Relaxed structures: Fm-3m Al(111) on Fm-3m HfB12(100)

15 cells of Al(111) on 4 of HfB12(100), with [31-4] along [011]; the film is strained by +4.7% and +0.8% in the plane and −2.0% along its normal. The learned potential PET-MAD placed the film on the substrate, for up to three pairs of terminations. DFT then relaxed up to 6 Å on each side of the interface, with the rest of the substrate held and the rest of the film rigid, and the same atoms of each slab alone.

The interface (Al90B144Hf12), relaxed in r2SCAN+rVV10:
246
Lattice="10.4137 0 0 0 10.4137 0 0 0 36" pbc="T T F"
B 3.691 0.273 6.546
B 8.898 0.273 6.546
B 4.933 1.516 6.542
B 10.14 1.516 6.542
B 3.691 5.48 6.546
B 8.898 5.48 6.546
B 4.933 6.722 6.542
B 10.14 6.722 6.542
B 2.062 0.059 6.812
B 7.269 0.059 6.812
B 5.146 3.142 6.813
B 10.353 3.142 6.813
B 2.062 5.266 6.812
B 7.269 5.266 6.812
B 5.146 8.348 6.813
B 10.353 8.348 6.813
Hf 2.689 2.523 7.077
Hf 7.896 2.523 7.077
Hf 2.689 7.729 7.077
Hf 7.896 7.729 7.077
B 1.004 4.203 7.687
B 6.211 4.203 7.687
B 1.004 9.41 7.687
B 6.211 9.41 7.687
B 0.925 0.887 7.78
B 6.132 0.887 7.78
B 4.324 4.284 7.785
B 9.53 4.284 7.785
B 0.925 6.094 7.78
B 6.132 6.094 7.78
B 4.324 9.491 7.785
B 9.53 9.491 7.785
B 4.389 0.821 8.038
B 9.595 0.821 8.038
B 4.389 6.028 8.038
B 9.595 6.028 8.038
B 1.727 1.683 9.091
B 6.934 1.683 9.091
B 1.737 3.471 9.055
B 3.525 3.482 9.092
B 6.944 3.471 9.055
B 8.732 3.482 9.092
B 1.727 6.89 9.091
B 6.934 6.89 9.091
B 1.737 8.678 9.055
B 3.525 8.689 9.092
B 6.944 8.678 9.055
B 8.732 8.689 9.092
B 3.52 1.689 9.197
B 8.727 1.689 9.197
B 3.52 6.895 9.197
B 8.727 6.895 9.197
B 0.858 2.616 10.348
B 6.064 2.616 10.348
B 2.59 4.35 10.349
B 7.797 4.35 10.349
B 0.858 7.823 10.348
B 6.064 7.823 10.348
B 2.59 9.557 10.349
B 7.797 9.557 10.349
Hf 5.205 0.003 10.388
Hf 10.412 0.003 10.388
B 2.566 0.817 10.38
B 7.772 0.817 10.38
B 4.39 2.641 10.379
B 9.596 2.641 10.379
Hf 5.205 5.21 10.388
Hf 10.412 5.21 10.388
B 2.566 6.024 10.38
B 7.772 6.024 10.38
B 4.39 7.848 10.379
B 9.596 7.848 10.379
B 1.719 1.719 11.62
B 3.487 1.719 11.62
B 6.926 1.719 11.62
B 8.694 1.719 11.62
B 1.719 3.487 11.62
B 3.487 3.487 11.62
B 6.926 3.487 11.62
B 8.694 3.487 11.62
B 1.719 6.926 11.62
B 3.487 6.926 11.62
B 6.926 6.926 11.62
B 8.694 6.926 11.62
B 1.719 8.694 11.62
B 3.487 8.694 11.62
B 6.926 8.694 11.62
B 8.694 8.694 11.62
B 0.881 0.861 12.83
B 4.298 0.898 12.831
B 6.079 0.877 12.823
B 9.524 0.89 12.835
B 0.905 4.301 12.842
B 4.325 4.337 12.816
B 6.107 4.307 12.836
B 9.537 4.335 12.823
B 0.862 6.079 12.801
B 4.314 6.1 12.804
B 6.077 6.089 12.816
B 9.516 6.115 12.831
B 0.915 9.499 12.849
B 6.113 9.508 12.842
B 9.552 9.533 12.83
B 4.335 9.551 12.801
Hf 2.607 2.636 13.827
Hf 7.796 2.618 13.778
Hf 2.618 7.796 13.812
Hf 7.778 7.806 13.826
B 3.453 0.033 14.104
B 8.685 0.041 14.112
B 10.373 1.728 14.112
B 5.139 1.757 14.085
B 0.033 3.422 14.069
B 5.224 3.44 14.075
B 1.758 5.21 14.074
B 6.974 5.19 14.075
B 3.445 5.278 14.07
B 8.656 5.275 14.085
B 5.136 6.969 14.07
B 10.381 6.96 14.104
B 0.072 8.647 14.114
B 5.204 8.655 14.074
B 1.767 10.341 14.114
B 6.992 10.38 14.07
B 6.237 1.02 15.231
B 4.176 4.206 15.245
B 9.393 4.177 15.231
B 6.207 6.238 15.245
B 1.054 0.999 15.3
B 1.024 6.221 15.302
B 4.192 9.39 15.302
B 9.415 9.359 15.3
B 4.545 0.682 15.542
B 0.677 4.511 15.46
B 5.883 4.531 15.481
B 4.522 5.892 15.493
B 9.732 5.868 15.542
B 5.902 9.736 15.46
B 9.767 0.647 15.58
B 0.697 9.717 15.597
B 7.242 1.982 16.193
B 8.432 3.172 16.193
B 2.018 1.987 16.343
B 3.207 3.281 16.318
B 7.133 7.207 16.318
B 8.427 8.395 16.343
B 2.017 7.142 16.387
B 3.271 8.397 16.387
B 1.521 3.606 16.615
B 6.807 8.893 16.616
B 3.718 1.632 16.749
B 6.786 3.628 16.652
B 3.698 6.715 16.749
B 8.782 6.696 16.749
B 8.865 1.549 16.768
B 1.598 8.815 16.808
Al 2.31 5.173 17.75
Al 4.948 3.262 17.825
Al 7.15 5.466 17.824
Al 5.242 8.101 17.75
Al 0.047 2.586 17.936
Al 7.828 10.367 17.937
Al 5.118 0.615 18.304
Al 9.796 5.295 18.305
Al 0.345 10.068 18.3
Al 7.694 2.721 18.376
Al 2.424 1.479 18.532
Al 1.073 7.415 18.465
Al 8.933 7.989 18.532
Al 2.999 9.338 18.466
Al 4.635 5.777 18.605
Al 6.857 1.327 20.528
Al 9.085 3.554 20.529
Al 6.202 4.208 20.494
Al 9.627 0.784 20.564
Al 4.181 2.159 20.572
Al 1.351 2.82 20.581
Al 3.329 4.82 20.636
Al 0.698 5.64 20.632
Al 8.252 6.23 20.572
Al 5.59 7.082 20.636
Al 2.76 7.651 20.594
Al 7.59 9.06 20.581
Al 4.771 9.713 20.632
Al 1.994 0.012 20.718
Al 10.4 8.416 20.718
Al 3.661 0.502 22.869
Al 0.884 1.196 22.869
Al 8.521 1.89 22.869
Al 5.744 2.585 22.869
Al 2.967 3.279 22.869
Al 0.19 3.973 22.869
Al 7.826 4.667 22.869
Al 5.049 5.362 22.869
Al 2.272 6.056 22.869
Al 9.909 6.75 22.869
Al 7.132 7.444 22.869
Al 4.355 8.139 22.869
Al 1.578 8.833 22.869
Al 9.215 9.527 22.869
Al 6.438 10.221 22.869
Al 8.058 0.271 25.121
Al 5.281 0.965 25.121
Al 2.504 1.659 25.121
Al 10.14 2.353 25.121
Al 7.363 3.047 25.121
Al 4.586 3.742 25.121
Al 1.809 4.436 25.121
Al 9.446 5.13 25.121
Al 6.669 5.824 25.121
Al 3.892 6.519 25.121
Al 1.115 7.213 25.121
Al 8.752 7.907 25.121
Al 5.975 8.601 25.121
Al 3.198 9.296 25.121
Al 0.421 9.99 25.121
Al 2.029 0.054 27.366
Al 9.666 0.748 27.366
Al 6.889 1.442 27.366
Al 4.112 2.137 27.366
Al 1.335 2.831 27.366
Al 8.972 3.525 27.366
Al 6.194 4.22 27.366
Al 3.418 4.914 27.366
Al 0.641 5.608 27.366
Al 8.277 6.302 27.366
Al 5.5 6.996 27.366
Al 2.723 7.691 27.366
Al 10.36 8.385 27.366
Al 7.583 9.079 27.366
Al 4.806 9.774 27.366
Al 3.646 0.524 29.646
Al 0.869 1.218 29.646
Al 8.505 1.912 29.646
Al 5.728 2.607 29.646
Al 2.951 3.301 29.646
Al 0.174 3.995 29.646
Al 7.811 4.689 29.646
Al 5.034 5.384 29.646
Al 2.257 6.078 29.646
Al 9.894 6.772 29.646
Al 7.117 7.466 29.646
Al 4.34 8.161 29.646
Al 1.563 8.855 29.646
Al 9.2 9.549 29.646
Al 6.422 10.243 29.646

The strained slab of Fm-3m Al(111) alone (Al90), relaxed in r2SCAN+rVV10:
90
Lattice="10.4137 0 0 0 10.4137 0 0 0 25.6" pbc="T T F"
Al 8.144 0.156 7.117
Al 5.367 0.85 7.117
Al 2.59 1.544 7.117
Al 10.227 2.239 7.117
Al 7.45 2.933 7.117
Al 4.673 3.627 7.117
Al 1.896 4.321 7.117
Al 9.533 5.016 7.117
Al 6.755 5.71 7.117
Al 3.978 6.404 7.117
Al 1.202 7.098 7.117
Al 8.838 7.793 7.117
Al 6.061 8.487 7.117
Al 3.284 9.181 7.117
Al 0.507 9.875 7.117
Al 9.749 0.633 9.439
Al 6.972 1.327 9.439
Al 4.195 2.021 9.439
Al 1.418 2.716 9.439
Al 9.054 3.41 9.439
Al 6.277 4.104 9.439
Al 3.5 4.798 9.439
Al 0.723 5.493 9.439
Al 8.36 6.187 9.439
Al 5.583 6.881 9.439
Al 2.806 7.575 9.439
Al 0.029 8.27 9.439
Al 7.666 8.964 9.439
Al 4.889 9.658 9.439
Al 2.112 10.352 9.439
Al 3.719 0.416 11.674
Al 0.942 1.11 11.674
Al 8.578 1.804 11.674
Al 5.801 2.498 11.674
Al 3.024 3.193 11.674
Al 0.247 3.887 11.674
Al 7.884 4.581 11.674
Al 5.107 5.275 11.674
Al 2.33 5.97 11.674
Al 9.967 6.664 11.674
Al 7.19 7.358 11.674
Al 4.413 8.052 11.674
Al 1.636 8.747 11.674
Al 9.273 9.441 11.674
Al 6.495 10.135 11.674
Al 8.115 0.184 13.925
Al 5.338 0.879 13.925
Al 2.562 1.573 13.925
Al 10.198 2.267 13.925
Al 7.421 2.961 13.925
Al 4.644 3.655 13.925
Al 1.867 4.35 13.925
Al 9.504 5.044 13.925
Al 6.727 5.738 13.925
Al 3.95 6.433 13.925
Al 1.173 7.127 13.925
Al 8.81 7.821 13.925
Al 6.033 8.515 13.925
Al 3.256 9.21 13.925
Al 0.479 9.904 13.925
Al 9.723 0.662 16.171
Al 6.947 1.356 16.171
Al 4.17 2.051 16.171
Al 1.393 2.745 16.171
Al 9.029 3.439 16.171
Al 6.252 4.133 16.171
Al 3.475 4.827 16.171
Al 0.698 5.522 16.171
Al 8.335 6.216 16.171
Al 5.558 6.91 16.171
Al 2.781 7.604 16.171
Al 0.004 8.299 16.171
Al 7.641 8.993 16.171
Al 4.864 9.687 16.171
Al 2.087 10.382 16.171
Al 3.703 0.438 18.451
Al 0.926 1.132 18.451
Al 8.563 1.826 18.451
Al 5.786 2.52 18.451
Al 3.009 3.215 18.451
Al 0.232 3.909 18.451
Al 7.869 4.603 18.451
Al 5.092 5.297 18.451
Al 2.315 5.992 18.451
Al 9.951 6.686 18.451
Al 7.175 7.38 18.451
Al 4.397 8.074 18.451
Al 1.62 8.769 18.451
Al 9.257 9.463 18.451
Al 6.48 10.157 18.451

The interface (Al90B144Hf12), relaxed in r2SCAN+rVV10:
246
Lattice="10.4137 0 0 0 10.4137 0 0 0 36" pbc="T T F"
B 0.997 0.992 6.532
B 6.204 0.992 6.532
B 4.22 4.213 6.529
B 9.427 4.213 6.529
B 0.997 6.199 6.532
B 6.204 6.199 6.532
B 4.22 9.42 6.529
B 9.427 9.42 6.529
B 4.622 0.585 6.627
B 9.829 0.585 6.627
B 0.588 4.624 6.614
B 5.794 4.624 6.614
B 4.622 5.792 6.627
B 9.829 5.792 6.627
B 0.588 9.831 6.614
B 5.794 9.831 6.614
B 1.96 1.957 7.368
B 7.167 1.957 7.368
B 3.253 3.252 7.368
B 8.46 3.252 7.368
B 1.96 7.164 7.368
B 7.167 7.164 7.368
B 3.253 8.459 7.368
B 8.46 8.459 7.368
B 3.636 1.574 7.589
B 8.843 1.574 7.589
B 1.576 3.632 7.579
B 6.783 3.632 7.579
B 3.636 6.781 7.589
B 8.843 6.781 7.589
B 1.576 8.839 7.579
B 6.783 8.839 7.579
B 2.561 0.844 8.779
B 7.768 0.844 8.779
B 0.848 2.566 8.779
B 4.365 2.642 8.779
B 6.055 2.566 8.779
B 9.572 2.642 8.779
B 2.637 4.362 8.778
B 7.844 4.362 8.778
B 2.561 6.051 8.779
B 7.768 6.051 8.779
B 0.848 7.772 8.779
B 4.365 7.849 8.779
B 6.055 7.772 8.779
B 9.572 7.849 8.779
B 2.637 9.569 8.778
B 7.844 9.569 8.778
Hf 0.002 5.203 9.033
Hf 5.209 5.203 9.033
Hf 0.002 10.409 9.033
Hf 5.209 10.409 9.033
B 1.711 1.711 10.047
B 3.48 1.729 10.044
B 6.918 1.711 10.047
B 8.687 1.729 10.044
B 1.731 3.478 10.049
B 3.499 3.498 10.043
B 6.938 3.478 10.049
B 8.706 3.498 10.043
B 1.711 6.918 10.047
B 3.48 6.936 10.044
B 6.918 6.918 10.047
B 8.687 6.936 10.044
B 1.731 8.685 10.049
B 3.499 8.705 10.043
B 6.938 8.685 10.049
B 8.706 8.705 10.043
B 0.884 0.884 11.247
B 4.323 0.884 11.247
B 6.091 0.884 11.247
B 9.53 0.884 11.247
B 0.884 4.323 11.247
B 4.323 4.323 11.247
B 6.091 4.323 11.247
B 9.53 4.323 11.247
B 0.884 6.091 11.247
B 4.323 6.091 11.247
B 6.091 6.091 11.247
B 9.53 6.091 11.247
B 0.884 9.53 11.247
B 4.323 9.53 11.247
B 6.091 9.53 11.247
B 9.53 9.53 11.247
Hf 2.616 2.593 12.363
Hf 7.805 7.817 12.365
B 3.445 0.04 12.526
B 1.762 0.055 12.502
B 0.055 1.766 12.505
B 5.165 1.762 12.525
Hf 7.803 2.597 12.514
B 5.152 3.445 12.502
B 0.051 3.451 12.538
B 1.757 5.155 12.538
B 3.441 5.153 12.504
B 6.983 5.28 12.507
B 8.67 5.26 12.543
B 5.274 6.982 12.507
B 10.36 6.951 12.542
Hf 2.609 7.818 12.515
B 10.342 8.637 12.507
B 5.254 8.665 12.537
B 8.639 10.347 12.507
B 6.956 10.365 12.536
B 9.541 0.856 13.702
B 6.081 4.355 13.694
B 4.35 6.08 13.701
B 0.851 9.541 13.695
B 0.913 0.916 13.807
B 4.268 0.939 13.822
B 6.052 0.864 13.781
B 4.29 4.293 13.806
B 9.573 4.346 13.798
B 0.86 6.049 13.795
B 6.155 6.157 13.822
B 9.464 9.465 13.822
B 4.344 9.57 13.785
B 0.942 4.266 13.857
B 9.492 6.128 13.869
B 6.126 9.495 13.854
B 8.683 1.737 14.814
B 6.948 3.474 14.795
B 3.471 6.938 14.814
B 1.733 8.676 14.798
B 6.885 1.717 14.96
B 8.737 3.495 14.976
B 1.713 6.886 14.97
B 3.491 8.737 14.965
B 1.693 1.691 15.157
B 3.526 1.681 15.23
B 3.515 3.513 15.155
B 6.947 6.952 15.213
B 8.668 8.672 15.213
B 1.688 3.518 15.286
B 8.757 6.862 15.304
B 6.856 8.763 15.279
Hf 5.235 5.237 15.828
Hf 10.38 10.384 15.83
Hf 5.19 0.03 15.915
Hf 0.015 5.2 15.915
B 7.971 1.061 16.167
B 6.288 2.832 16.226
B 7.625 4.14 16.168
B 4.142 7.647 16.172
B 1.064 7.991 16.165
B 2.374 9.332 16.233
B 2.518 0.647 16.349
B 9.328 2.382 16.256
B 4.563 2.693 16.347
B 2.821 6.291 16.254
B 0.656 2.47 16.428
B 2.735 4.55 16.426
B 7.776 5.813 16.44
B 5.816 7.807 16.41
B 9.806 7.841 16.44
B 7.813 9.801 16.407
Al 2.528 2.644 17.939
Al 9.269 6.34 18.213
Al 6.577 6.685 18.214
Al 8.923 9.033 18.214
Al 6.278 9.33 18.206
Al 8.185 1.402 18.295
Al 5.303 1.914 18.312
Al 10.149 3.433 18.312
Al 7.26 4.018 18.299
Al 1.757 5.457 18.316
Al 3.788 7.417 18.298
Al 1.173 8.344 18.299
Al 3.277 10.303 18.308
Al 0.538 0.72 18.49
Al 4.449 4.628 18.466
Al 6.88 2.474 20.545
Al 1.329 3.856 20.532
Al 8.938 4.612 20.536
Al 0.579 6.665 20.539
Al 8.198 7.406 20.506
Al 5.434 8.006 20.513
Al 2.716 8.722 20.546
Al 7.595 10.169 20.515
Al 4.806 0.381 20.555
Al 2.078 1.124 20.573
Al 9.663 1.818 20.587
Al 4.064 3.111 20.573
Al 6.198 5.245 20.587
Al 3.374 5.934 20.582
Al 10.355 9.4 20.593
Al 9.178 0.176 22.793
Al 6.4 0.87 22.793
Al 3.623 1.564 22.793
Al 0.847 2.258 22.793
Al 8.483 2.953 22.793
Al 5.706 3.647 22.793
Al 2.929 4.341 22.793
Al 0.152 5.035 22.793
Al 7.789 5.73 22.793
Al 5.012 6.424 22.793
Al 2.235 7.118 22.793
Al 9.872 7.812 22.793
Al 7.095 8.507 22.793
Al 4.318 9.201 22.793
Al 1.541 9.895 22.793
Al 0.384 0.638 25.044
Al 8.02 1.333 25.044
Al 5.243 2.027 25.044
Al 2.466 2.721 25.044
Al 10.103 3.415 25.044
Al 7.326 4.11 25.044
Al 4.549 4.804 25.044
Al 1.772 5.498 25.044
Al 9.409 6.192 25.044
Al 6.632 6.887 25.044
Al 3.855 7.581 25.044
Al 1.078 8.275 25.044
Al 8.715 8.969 25.044
Al 5.938 9.664 25.044
Al 3.161 10.358 25.044
Al 4.769 0.422 27.29
Al 1.992 1.116 27.29
Al 9.628 1.81 27.29
Al 6.851 2.505 27.29
Al 4.074 3.199 27.29
Al 1.298 3.893 27.29
Al 8.934 4.587 27.29
Al 6.157 5.282 27.29
Al 3.38 5.976 27.29
Al 0.603 6.67 27.29
Al 8.24 7.364 27.29
Al 5.463 8.059 27.29
Al 2.686 8.753 27.29
Al 10.323 9.447 27.29
Al 7.546 10.141 27.29
Al 9.162 0.198 29.57
Al 6.385 0.892 29.57
Al 3.608 1.586 29.57
Al 0.831 2.28 29.57
Al 8.468 2.974 29.57
Al 5.691 3.669 29.57
Al 2.914 4.363 29.57
Al 0.137 5.057 29.57
Al 7.774 5.752 29.57
Al 4.997 6.446 29.57
Al 2.22 7.14 29.57
Al 9.856 7.834 29.57
Al 7.079 8.528 29.57
Al 4.302 9.223 29.57
Al 1.525 9.917 29.57
